Relaxed surfaces of MnGa2Co5 (P4/mmm)

Miller indices refer to the conventional cell with roughly a = 4.0 Å, c = 5.7 Å. A slab's termination, or an adsorbate's site, needn't be the most stable one. Unless it was free, the lattice is the bulk crystal's, which may come from another functional.

A (312) slab (45 Co, 18 Ga and 9 Mn atoms, net moment 100 μB), relaxed in r2SCAN:
72
Lattice="8.0677 0 0 0.067 9.8669 0 0 0 23.6078" pbc="T T F"
Ga 4.032 1.532 7.126
Ga 8.049 1.515 7.231
Co 8.037 3.971 7.245
Mn 4.073 6.513 7.155
Co 7.98 8.908 7.248
Co 4.228 9.007 7.245
Co 4.128 3.912 7.361
Co 8.092 6.515 7.372
Ga 2.045 4.973 8.094
Co 2.039 2.553 8.239
Co 6.011 2.552 8.249
Co 6.126 7.518 8.231
Mn 2.007 0.013 8.264
Co 6.015 0.093 8.302
Ga 6.082 5.044 8.288
Co 2.01 7.416 8.277
Co 4.029 0.842 9.471
Co 8.046 0.761 9.539
Co 3.995 3.235 9.549
Mn 8.075 3.235 9.533
Co 0.09 5.718 9.485
Co 3.992 5.69 9.463
Ga 4.057 8.206 9.519
Ga 8.11 8.185 9.521
Ga 2.003 1.647 10.645
Ga 6.033 1.635 10.612
Co 2.05 4.148 10.597
Co 6.013 4.067 10.646
Co 2.048 6.559 10.638
Mn 6.068 6.557 10.628
Co 6.116 9.059 10.595
Co 2.02 9.017 10.656
Co 8.012 2.412 11.831
Co 4.053 2.466 11.812
Ga 4.034 4.906 11.804
Ga 8.068 4.906 11.804
Co 4.015 7.347 11.796
Co 0.056 7.401 11.777
Mn 4.067 9.84 11.804
Co 8.101 9.84 11.804
Co 1.951 0.754 13.013
Co 6.048 0.795 12.951
Mn 2 3.256 12.979
Co 6.02 3.253 12.97
Co 2.055 5.746 12.962
Co 6.018 5.665 13.011
Ga 2.035 8.178 12.995
Ga 6.065 8.166 12.962
Ga 4.01 1.607 14.089
Ga 8.025 1.628 14.087
Co 4.076 4.122 14.145
Co 7.978 4.094 14.123
Co 4.072 6.577 14.059
Mn 8.06 6.578 14.075
Co 4.038 8.971 14.137
Co 8.089 9.051 14.069
Co 6.057 2.397 15.331
Ga 1.985 4.768 15.32
Co 2.053 9.719 15.305
Mn 6.06 9.799 15.344
Co 1.941 2.295 15.377
Co 2.057 7.26 15.359
Co 6.029 7.259 15.369
Ga 6.022 4.839 15.514
Co 8.044 3.297 16.235
Co 3.94 5.9 16.247
Co 3.839 0.805 16.363
Co 0.088 0.904 16.36
Co 8.099 5.841 16.362
Ga 8.087 8.298 16.377
Mn 3.994 3.299 16.453
Ga 4.035 8.28 16.482

A (212) slab (35 Co, 14 Ga and 7 Mn atoms, net moment 78.2 μB), relaxed in r2SCAN with the first 24 atoms held:
56
Lattice="6.9965 0 0 -2.3064 8.6812 0 0 0 24.2221" pbc="T T F"
Co 5.882 0.633 10.209
Co 0.02 2.793 10.184
Ga 1.23 4.974 10.209
Co 2.441 7.154 10.234
Co -1.134 5.275 10.945
Co 3.595 0.955 10.995
Ga 4.729 3.115 10.97
Mn 0.077 7.456 10.97
Ga 1.23 1.256 11.731
Co 3.576 5.597 11.731
Co 4.71 7.757 11.706
Co 2.441 3.437 11.756
Co 5.863 1.558 12.467
Mn 0.077 3.738 12.492
Co 1.288 5.919 12.516
Ga 2.422 8.079 12.492
Co 4.71 4.039 13.228
Co 3.576 1.879 13.252
Ga -1.076 6.22 13.252
Co 0.135 8.4 13.277
Mn 0.077 0.021 14.013
Co 1.288 2.201 14.038
Ga 2.422 4.361 14.013
Co 3.556 6.521 13.988
Ga 3.597 3.839 7.226
Co 2.407 1.677 7.274
Co 4.911 5.972 7.269
Co -1.108 8.182 7.388
Ga -0.007 1.937 7.77
Co 1.167 4.029 7.922
Mn 2.418 6.211 7.899
Co 3.655 8.436 7.973
Co 4.709 2.101 8.63
Co -0.014 6.418 8.571
Ga 1.232 8.594 8.64
Co -1.09 4.255 8.667
Co 1.189 0.384 9.448
Mn 2.394 2.546 9.501
Co 3.607 4.714 9.498
Ga 4.755 6.867 9.492
Ga 5.89 2.476 14.731
Co 1.255 6.804 14.672
Co 4.666 0.293 14.766
Co 0.11 4.679 14.786
Co 3.556 2.858 15.585
Mn 4.765 5.012 15.56
Co -0.952 7.207 15.622
Ga 2.403 0.716 15.661
Co 1.212 3.149 16.17
Co 0.1 0.971 16.334
Co 2.337 5.297 16.287
Ga 3.697 7.426 16.319
Co 1.274 7.529 16.828
Mn 4.703 1.158 17.031
Co 5.977 3.317 17.005
Ga 0.013 5.478 17.117

A (213) slab (40 Co, 16 Ga and 8 Mn atoms, net moment 89.1 μB), relaxed in r2SCAN with the first 24 atoms held:
64
Lattice="8.0677 0 0 2.0002 8.7568 0 0 0 24.683" pbc="T T F"
Co 6.118 3.21 10.411
Mn 4.067 4.599 10.706
Co 8.101 4.599 10.706
Co 2.017 5.989 11.001
Co 6.118 5.974 11.065
Ga 4.067 7.363 11.36
Ga 8.101 7.363 11.36
Co 6.118 8.738 11.719
Co 2.017 8.753 11.655
Mn 2.067 1.371 12.014
Co 6.101 1.371 12.014
Co 8.085 2.76 12.309
Co 4.117 2.745 12.374
Ga 2.067 4.135 12.669
Ga 6.101 4.135 12.669
Co 4.117 5.509 13.028
Co 8.085 5.524 12.964
Mn 2.067 6.899 13.323
Co 6.101 6.899 13.323
Co 8.085 8.288 13.618
Co 4.117 8.273 13.682
Ga 4.101 0.906 13.977
Ga 8.135 0.906 13.977
Co 6.084 2.296 14.272
Co 2.011 7.095 7.332
Ga 4.17 8.304 7.398
Ga 7.964 8.386 7.476
Co 8.164 0.85 7.797
Co 3.98 1.027 7.79
Mn 6.094 2.308 8.112
Co 2.011 2.289 8.253
Co 4.021 3.654 8.395
Co 8.114 3.713 8.485
Ga 2.065 4.989 8.613
Ga 6.037 5.097 8.723
Co 3.943 6.446 8.99
Co 8.188 6.393 9.024
Mn 6.068 7.781 9.315
Co 2.033 7.854 9.501
Co 2.036 0.445 9.713
Co 6.098 0.457 9.785
Ga 4.063 1.841 10.094
Ga 8.098 1.829 10.052
Co 2.008 3.244 10.366
Co 2.13 2.34 14.329
Mn 8.126 3.648 14.623
Co 4.119 3.668 14.625
Co 6.114 5.075 14.94
Co 2.098 5.005 14.967
Ga 4.092 6.391 15.232
Ga 8.137 6.509 15.363
Co 5.982 7.861 15.63
Co 2.175 7.848 15.73
Co 2.104 0.561 15.85
Mn 6.11 0.419 15.965
Co 4.072 1.874 16.219
Co 8.194 1.782 16.306
Ga 6.168 3.183 16.604
Ga 2.078 3.128 16.764
Co 4.066 4.546 16.863
Co 8.221 4.547 16.878
Co 2.17 5.87 17.039
Mn 6.15 5.979 17.224
Co 3.958 7.499 17.354

A (223) slab (45 Co, 18 Ga and 9 Mn atoms, net moment 100 μB), relaxed in r2SCAN with the first 28 atoms held:
72
Lattice="5.681 0 0 2.8405 14.2783 0 0 0 24.2233" pbc="T T F"
Co 2.84 6.894 10.246
Ga 5.681 6.894 10.246
Co 1.42 4.935 10.559
Co 4.261 4.935 10.559
Mn 2.84 2.901 10.816
Ga 5.681 2.901 10.816
Co 1.42 0.867 11.072
Co 4.261 0.867 11.072
Ga 2.84 13.186 11.385
Co 5.681 13.186 11.385
Co 4.261 11.227 11.698
Co 7.101 11.227 11.698
Ga 2.84 9.193 11.955
Mn 5.681 9.193 11.955
Co 4.261 7.158 12.212
Co 7.101 7.158 12.212
Ga 2.84 5.199 12.525
Co 5.681 5.199 12.525
Co 1.42 3.24 12.838
Co 4.261 3.24 12.838
Ga 2.84 1.206 13.095
Mn 5.681 1.206 13.095
Co 4.261 13.45 13.352
Co 7.101 13.45 13.352
Co 2.84 11.491 13.665
Ga 5.681 11.491 13.665
Co 4.261 9.532 13.977
Co 7.101 9.532 13.977
Co 1.297 0.551 7.244
Co 4.384 0.551 7.244
Ga 2.84 12.599 7.394
Mn 5.681 12.69 7.4
Co 4.301 10.574 7.672
Co 7.061 10.574 7.672
Ga 2.84 8.654 7.781
Co 5.681 8.644 8.09
Co 1.475 6.696 8.299
Co 4.206 6.696 8.299
Ga 2.84 4.553 8.529
Mn 5.681 4.637 8.532
Co 1.348 2.507 8.741
Co 4.332 2.507 8.741
Ga 2.84 0.618 9.123
Co 5.681 0.57 9.195
Co 4.273 12.919 9.426
Co 7.089 12.919 9.426
Mn 2.84 10.894 9.662
Ga 5.681 10.881 9.705
Co 4.227 8.848 9.915
Co 7.135 8.848 9.915
Mn 2.84 7.504 14.237
Ga 5.681 7.487 14.205
Co 1.423 5.459 14.501
Co 4.258 5.459 14.501
Co 2.84 3.508 14.785
Ga 5.681 3.504 14.803
Co 1.414 1.52 15.119
Co 4.267 1.52 15.119
Ga 2.84 13.768 15.406
Mn 5.681 13.76 15.422
Co 4.219 11.691 15.608
Co 7.143 11.691 15.608
Co 5.681 9.769 15.822
Ga 2.84 9.77 16.106
Co 4.288 7.872 16.215
Co 7.074 7.872 16.215
Mn 5.681 5.808 16.507
Ga 2.84 5.881 16.525
Co 1.499 3.756 16.75
Co 4.182 3.756 16.75
Co 5.681 1.926 16.915
Ga 2.84 1.737 17.056

A (111) slab (40 Co, 16 Ga and 8 Mn atoms, net moment 91.4 μB), relaxed in r2SCAN:
64
Lattice="5.681 0 0 0 12.7878 0 0 0 24.4592" pbc="T T F"
Mn 0 0.012 7.154
Ga 2.84 12.727 7.261
Co 1.403 10.804 7.777
Co 4.278 10.804 7.777
Co 1.519 4.725 7.924
Co 4.162 4.725 7.924
Ga 2.84 8.865 8.239
Ga 0 2.674 8.254
Co 2.84 2.644 8.485
Co 0 8.981 8.467
Co 1.387 6.95 8.891
Co 4.294 6.95 8.891
Co 1.397 0.779 9.039
Co 4.284 0.779 9.039
Ga 0 11.54 9.678
Mn 2.84 11.532 9.673
Mn 0 5.129 9.833
Ga 2.84 5.174 9.907
Co 1.455 9.542 10.231
Co 4.226 9.542 10.231
Co 1.416 3.185 10.294
Co 4.265 3.185 10.294
Ga 0 7.659 10.835
Co 2.84 7.664 10.843
Co 0 1.332 10.969
Ga 2.84 1.298 10.956
Co 1.408 12.231 11.597
Co 4.273 12.231 11.597
Co 1.41 5.848 11.739
Co 4.271 5.848 11.739
Mn 0 10.258 12.161
Ga 2.84 10.28 12.179
Ga 0 3.854 12.28
Mn 2.84 3.876 12.298
Co 1.43 8.287 12.72
Co 4.251 8.287 12.72
Co 1.432 1.904 12.862
Co 4.249 1.904 12.862
Ga 0 0.049 13.503
Co 2.84 0.015 13.49
Co 0 6.47 13.616
Ga 2.84 6.475 13.624
Co 1.386 4.592 14.229
Co 4.295 4.592 14.229
Co 1.425 10.949 14.165
Co 4.256 10.949 14.165
Ga 0 8.96 14.553
Mn 2.84 9.005 14.626
Mn 0 2.602 14.786
Ga 2.84 2.594 14.781
Co 1.444 0.567 15.42
Co 4.237 0.567 15.42
Co 1.453 7.184 15.569
Co 4.228 7.184 15.569
Co 2.84 5.153 15.992
Co 0 11.491 15.974
Ga 0 5.269 16.22
Ga 2.84 11.46 16.205
Co 1.322 9.409 16.535
Co 4.359 9.409 16.535
Co 1.438 3.331 16.682
Co 4.243 3.331 16.682
Ga 0 1.407 17.198
Mn 2.84 1.334 17.305

A (114) slab (40 Co, 16 Ga and 8 Mn atoms, net moment 90.5 μB), relaxed in r2SCAN:
64
Lattice="5.681 0 0 0 12.7243 0 0 0 24.4262" pbc="T T F"
Co 1.274 11.957 7.267
Co 4.407 11.957 7.267
Ga 0 1.302 7.572
Mn 0 7.656 7.764
Co 2.84 1.224 7.855
Ga 2.84 7.717 7.865
Co 1.444 3.118 8.297
Co 4.237 3.118 8.297
Co 1.452 9.663 8.368
Co 4.229 9.663 8.368
Ga 0 5.071 8.954
Mn 2.84 5.124 8.963
Co 0 11.436 9.142
Ga 2.84 11.494 9.096
Co 1.388 0.642 9.588
Co 4.293 0.642 9.588
Co 1.397 7.034 9.697
Co 4.284 7.034 9.697
Mn 0 2.593 10.258
Ga 2.84 2.584 10.28
Co 2.84 8.947 10.317
Ga 0 8.953 10.285
Co 1.42 4.529 10.944
Co 4.261 4.529 10.944
Co 1.427 10.82 10.95
Co 4.254 10.82 10.95
Ga 0 0.066 11.56
Mn 2.84 0.067 11.553
Co 0 6.39 11.6
Ga 2.84 6.402 11.591
Co 1.42 8.28 12.173
Co 4.261 8.28 12.173
Co 1.421 1.993 12.253
Co 4.26 1.993 12.253
Ga 0 3.871 12.835
Co 2.84 3.883 12.826
Mn 0 10.206 12.873
Ga 2.84 10.207 12.866
Co 1.42 5.744 13.482
Co 4.261 5.744 13.482
Co 1.413 12.177 13.476
Co 4.268 12.177 13.476
Co 0 1.326 14.11
Ga 2.84 1.32 14.142
Ga 0 7.689 14.147
Mn 2.84 7.68 14.168
Co 1.444 3.239 14.729
Co 4.237 3.239 14.729
Co 1.452 9.631 14.838
Co 4.229 9.631 14.838
Ga 0 11.503 15.331
Co 2.84 11.561 15.284
Mn 0 5.149 15.463
Ga 2.84 5.202 15.472
Co 1.389 0.61 16.058
Co 4.292 0.61 16.058
Co 1.397 7.154 16.129
Co 4.284 7.154 16.129
Ga 0 2.556 16.562
Co 0 9.049 16.571
Mn 2.84 2.617 16.662
Ga 2.84 8.971 16.855
Co 1.567 11.04 17.16
Co 4.114 11.04 17.16

A (210) slab (30 Co, 12 Ga and 6 Mn atoms, net moment 68.1 μB), relaxed in r2SCAN with the first 16 atoms held:
48
Lattice="5.7283 0 0 0 8.9824 0 0 0 24.1606" pbc="T T F"
Co 1.479 0 10.733
Co 4.249 0 10.733
Ga 0 4.491 10.733
Co 2.864 4.491 10.733
Co 1.479 2.695 11.631
Co 4.249 2.695 11.631
Mn 0 7.186 11.631
Ga 2.864 7.186 11.631
Ga 0 0.898 12.529
Co 2.864 0.898 12.529
Co 1.479 5.389 12.529
Co 4.249 5.389 12.529
Mn 0 3.593 13.428
Ga 2.864 3.593 13.428
Co 1.479 8.084 13.428
Co 4.249 8.084 13.428
Co 1.555 7.483 7.186
Co 4.173 7.483 7.186
Ga 0 2.623 7.258
Co 2.864 2.679 7.315
Ga 2.864 5.428 7.845
Mn 0 5.467 7.942
Co 1.522 0.807 7.972
Co 4.207 0.807 7.972
Co 1.479 3.648 8.903
Co 4.25 3.648 8.903
Ga 0 8.078 9
Co 2.864 8.066 9.018
Mn 0 1.783 9.819
Ga 2.864 1.806 9.812
Co 1.489 6.261 9.8
Co 4.24 6.261 9.8
Ga 0 6.276 14.327
Co 2.864 6.292 14.337
Co 1.494 1.807 14.357
Co 4.234 1.807 14.357
Mn 0 0.014 15.102
Ga 2.864 8.947 15.225
Co 1.474 4.477 15.282
Co 4.254 4.477 15.282
Co 2.864 2.644 16.124
Ga 0 2.68 16.178
Co 1.371 7.284 16.181
Co 4.357 7.284 16.181
Co 1.338 0.684 16.963
Co 4.39 0.684 16.963
Ga 2.864 5.528 16.959
Mn 0 5.372 17.056

A (223) slab (45 Co, 18 Ga and 9 Mn atoms, net moment 101 μB), relaxed in r2SCAN with the first 28 atoms held:
72
Lattice="5.681 0 0 2.8405 14.2783 0 0 0 24.2793" pbc="T T F"
Co 1.42 6.631 10.302
Co 4.261 6.631 10.302
Ga 2.84 4.596 10.559
Mn 5.681 4.596 10.559
Co 1.42 2.562 10.816
Co 4.261 2.562 10.816
Ga 2.84 0.603 11.129
Co 5.681 0.603 11.129
Co 4.261 12.922 11.441
Co 7.101 12.922 11.441
Mn 2.84 10.888 11.698
Ga 5.681 10.888 11.698
Co 4.261 8.854 11.955
Co 7.101 8.854 11.955
Co 2.84 6.894 12.268
Ga 5.681 6.894 12.268
Co 1.42 4.935 12.581
Co 4.261 4.935 12.581
Mn 2.84 2.901 12.838
Ga 5.681 2.901 12.838
Co 1.42 0.867 13.095
Co 4.261 0.867 13.095
Ga 2.84 13.186 13.408
Co 5.681 13.186 13.408
Co 4.261 11.227 13.721
Co 7.101 11.227 13.721
Ga 2.84 9.193 13.977
Mn 5.681 9.193 13.977
Mn 2.84 14.267 7.159
Ga 5.681 14.183 7.259
Co 4.226 12.212 7.436
Co 7.136 12.212 7.436
Ga 5.681 10.295 7.524
Co 2.84 10.301 7.838
Co 4.303 8.366 8.056
Co 7.059 8.366 8.056
Mn 2.84 6.301 8.282
Ga 5.681 6.281 8.265
Co 1.431 4.236 8.571
Co 4.25 4.236 8.571
Ga 5.681 2.294 8.751
Co 2.84 2.317 8.919
Co 1.404 0.355 9.16
Co 4.277 0.355 9.16
Mn 5.681 12.568 9.431
Ga 2.84 12.579 9.455
Co 4.29 10.54 9.65
Co 7.071 10.54 9.65
Ga 2.84 8.592 10.004
Co 5.681 8.594 10.012
Co 4.261 7.152 14.254
Co 7.1 7.152 14.254
Ga 2.84 5.192 14.541
Co 5.681 5.188 14.548
Co 1.402 3.225 14.881
Co 4.279 3.225 14.881
Ga 2.84 1.195 14.99
Mn 5.681 1.223 15.049
Co 4.214 13.516 15.502
Co 7.148 13.516 15.502
Co 2.84 11.447 15.565
Ga 5.681 11.55 15.787
Co 4.26 9.55 15.988
Co 7.102 9.55 15.988
Mn 2.84 7.456 16.273
Ga 5.681 7.46 16.281
Co 1.387 5.313 16.514
Co 4.294 5.313 16.514
Co 2.84 3.4 16.703
Co 1.499 1.224 16.988
Co 4.182 1.224 16.988
Ga 5.681 3.305 17.011
